Relaxed surfaces of PtNi2 (I4/mmm)

Miller indices refer to the conventional cell with roughly a = 2.7 Å, c = 30.9 Å. A slab's termination, or an adsorbate's site, needn't be the most stable one. Unless it was free, the lattice is the bulk crystal's, which may come from another functional.

A (001) slab (6 Ni and 3 Pt atoms, net moment 5.5 μB), relaxed in r2SCAN with the first 5 atoms held:
9
Lattice="2.6608 0 0 0 2.6608 0 0 0 27.7186" pbc="T T F"
Pt 0 0 5.878
Ni 1.33 1.33 7.64
Ni 0 0 9.208
Ni 1.33 1.33 10.772
Ni 0 0 12.325
Ni 1.33 1.33 13.89
Ni 0 0 15.45
Pt 1.33 1.33 17.238
Pt 0 0 19.322

A (001) slab with H2O added as an adsorbate (2 H, 48 Ni, 1 O and 24 Pt atoms, net moment 44.2 μB), relaxed in r2SCAN with the first 40 atoms held:
75
Lattice="5.3216 5.3216 0 -5.3216 5.3216 0 0 0 27.7186" pbc="T T F"
Pt 0 0 5.878
Pt -2.661 2.661 5.878
Pt 0 2.661 5.878
Pt 2.661 2.661 5.878
Pt -2.661 5.322 5.878
Pt 0 5.322 5.878
Pt 2.661 5.322 5.878
Pt 0 7.982 5.878
Ni -1.33 1.33 7.64
Ni 1.33 1.33 7.64
Ni -3.991 3.991 7.64
Ni -1.33 3.991 7.64
Ni 1.33 3.991 7.64
Ni 3.991 3.991 7.64
Ni -1.33 6.652 7.64
Ni 1.33 6.652 7.64
Ni 0 0 9.208
Ni -2.661 2.661 9.208
Ni 0 2.661 9.208
Ni 2.661 2.661 9.208
Ni -2.661 5.322 9.208
Ni 0 5.322 9.208
Ni 2.661 5.322 9.208
Ni 0 7.982 9.208
Ni -1.33 1.33 10.772
Ni 1.33 1.33 10.772
Ni -3.991 3.991 10.772
Ni -1.33 3.991 10.772
Ni 1.33 3.991 10.772
Ni 3.991 3.991 10.772
Ni -1.33 6.652 10.772
Ni 1.33 6.652 10.772
Ni 0 0 12.325
Ni -2.661 2.661 12.325
Ni 0 2.661 12.325
Ni 2.661 2.661 12.325
Ni -2.661 5.322 12.325
Ni 0 5.322 12.325
Ni 2.661 5.322 12.325
Ni 0 7.982 12.325
Ni -1.324 1.338 13.887
Ni 1.332 1.336 13.895
Ni -1.325 3.992 13.896
Ni 1.33 3.991 13.891
Ni 3.986 3.991 13.896
Ni 1.33 6.647 13.896
Ni -1.328 6.655 13.892
Ni 1.328 9.31 13.891
Ni -2.666 5.316 15.442
Ni 5.314 5.327 15.443
Ni 2.664 7.975 15.444
Ni 0.015 2.675 15.459
Ni 0.001 5.326 15.46
Ni 2.65 5.311 15.456
Ni -2.656 7.983 15.461
Ni 0.007 7.989 15.456
Pt 3.99 6.65 17.145
Pt -3.984 3.999 17.166
Pt 1.315 3.977 17.234
Pt -1.333 6.647 17.161
Pt 1.33 1.334 17.296
Pt -1.327 3.988 17.3
Pt 1.333 6.655 17.296
Pt -1.327 9.313 17.294
Pt -0.257 0.387 19.421
Pt -2.25 2.402 19.433
Pt -2.909 5.075 19.421
Pt 2.426 5.085 19.427
Pt -0.258 5.762 19.465
Pt -2.2 7.723 19.472
Pt 0.441 8.403 19.488
Pt 0.471 3.112 19.552
H -0.632 2.274 21.794
O 0.235 2.707 21.823
H 0.864 1.98 21.931

A (001) slab with NH3 added as an adsorbate (3 H, 1 N, 48 Ni and 24 Pt atoms, net moment 43.8 μB), relaxed in r2SCAN with the first 40 atoms held:
76
Lattice="5.3216 5.3216 0 -5.3216 5.3216 0 0 0 27.7186" pbc="T T F"
Pt 0 0 5.878
Pt -2.661 2.661 5.878
Pt 0 2.661 5.878
Pt 2.661 2.661 5.878
Pt -2.661 5.322 5.878
Pt 0 5.322 5.878
Pt 2.661 5.322 5.878
Pt 0 7.982 5.878
Ni -1.33 1.33 7.64
Ni 1.33 1.33 7.64
Ni -3.991 3.991 7.64
Ni -1.33 3.991 7.64
Ni 1.33 3.991 7.64
Ni 3.991 3.991 7.64
Ni -1.33 6.652 7.64
Ni 1.33 6.652 7.64
Ni 0 0 9.208
Ni -2.661 2.661 9.208
Ni 0 2.661 9.208
Ni 2.661 2.661 9.208
Ni -2.661 5.322 9.208
Ni 0 5.322 9.208
Ni 2.661 5.322 9.208
Ni 0 7.982 9.208
Ni -1.33 1.33 10.772
Ni 1.33 1.33 10.772
Ni -3.991 3.991 10.772
Ni -1.33 3.991 10.772
Ni 1.33 3.991 10.772
Ni 3.991 3.991 10.772
Ni -1.33 6.652 10.772
Ni 1.33 6.652 10.772
Ni 0 0 12.325
Ni -2.661 2.661 12.325
Ni 0 2.661 12.325
Ni 2.661 2.661 12.325
Ni -2.661 5.322 12.325
Ni 0 5.322 12.325
Ni 2.661 5.322 12.325
Ni 0 7.982 12.325
Ni -1.32 1.341 13.884
Ni 1.33 1.336 13.897
Ni -1.324 3.99 13.896
Ni 1.331 3.992 13.89
Ni 3.987 3.988 13.895
Ni 1.327 6.648 13.895
Ni -1.329 6.653 13.893
Ni 1.326 9.308 13.89
Ni -2.669 5.312 15.439
Ni 5.313 5.322 15.445
Ni 2.662 7.974 15.444
Ni 0.016 2.677 15.461
Ni 2.658 2.664 15.463
Ni 0.003 5.319 15.464
Ni 2.658 5.319 15.454
Ni 0.006 7.988 15.458
Pt -1.336 6.646 17.149
Pt 3.99 6.65 17.141
Pt -3.986 3.997 17.174
Pt 1.327 1.331 17.31
Pt -1.33 3.987 17.308
Pt 1.307 3.967 17.256
Pt 3.985 3.991 17.298
Pt 1.332 6.646 17.299
Pt -0.273 0.366 19.421
Pt -2.291 2.383 19.422
Pt -2.927 5.051 19.439
Pt 2.413 5.07 19.442
Pt -0.277 5.753 19.465
Pt -2.229 7.702 19.466
Pt 0.405 8.386 19.481
Pt 0.433 3.094 19.584
N 0.195 2.895 21.68
H -0.022 1.929 21.904
H -0.566 3.492 21.983
H 1.057 3.172 22.136

A (001) slab (48 Ni and 24 Pt atoms, net moment 44.5 μB), relaxed in r2SCAN with the first 40 atoms held:
72
Lattice="5.3216 5.3216 0 -5.3216 5.3216 0 0 0 27.7186" pbc="T T F"
Pt 0 0 5.878
Pt -2.661 2.661 5.878
Pt 0 2.661 5.878
Pt 2.661 2.661 5.878
Pt -2.661 5.322 5.878
Pt 0 5.322 5.878
Pt 2.661 5.322 5.878
Pt 0 7.982 5.878
Ni -1.33 1.33 7.64
Ni 1.33 1.33 7.64
Ni -3.991 3.991 7.64
Ni -1.33 3.991 7.64
Ni 1.33 3.991 7.64
Ni 3.991 3.991 7.64
Ni -1.33 6.652 7.64
Ni 1.33 6.652 7.64
Ni 0 0 9.208
Ni -2.661 2.661 9.208
Ni 0 2.661 9.208
Ni 2.661 2.661 9.208
Ni -2.661 5.322 9.208
Ni 0 5.322 9.208
Ni 2.661 5.322 9.208
Ni 0 7.982 9.208
Ni -1.33 1.33 10.772
Ni 1.33 1.33 10.772
Ni -3.991 3.991 10.772
Ni -1.33 3.991 10.772
Ni 1.33 3.991 10.772
Ni 3.991 3.991 10.772
Ni -1.33 6.652 10.772
Ni 1.33 6.652 10.772
Ni 0 0 12.325
Ni -2.661 2.661 12.325
Ni 0 2.661 12.325
Ni 2.661 2.661 12.325
Ni -2.661 5.322 12.325
Ni 0 5.322 12.325
Ni 2.661 5.322 12.325
Ni 0 7.982 12.325
Ni 1.33 1.33 13.897
Ni -3.992 3.991 13.892
Ni -1.331 3.991 13.897
Ni 1.33 3.991 13.892
Ni 3.991 3.991 13.897
Ni -1.331 6.651 13.891
Ni 1.33 6.652 13.897
Ni 3.991 6.651 13.891
Ni 0.007 2.667 15.452
Ni -2.668 5.313 15.452
Ni -0.008 5.328 15.452
Ni 2.654 5.314 15.452
Ni 5.313 5.328 15.452
Ni -2.654 7.974 15.452
Ni 0.006 7.988 15.452
Ni 2.668 7.974 15.452
Pt -1.33 1.33 17.163
Pt 1.329 3.99 17.167
Pt -1.33 6.652 17.163
Pt 1.329 9.311 17.166
Pt -1.332 3.991 17.304
Pt 3.99 3.991 17.303
Pt -3.991 6.65 17.305
Pt 1.33 6.651 17.304
Pt 0.339 2.999 19.453
Pt -3.007 4.974 19.454
Pt 2.315 4.975 19.454
Pt -0.346 5.66 19.453
Pt 4.976 5.66 19.453
Pt -2.321 7.635 19.453
Pt 3 7.635 19.453
Pt 0.339 8.32 19.453
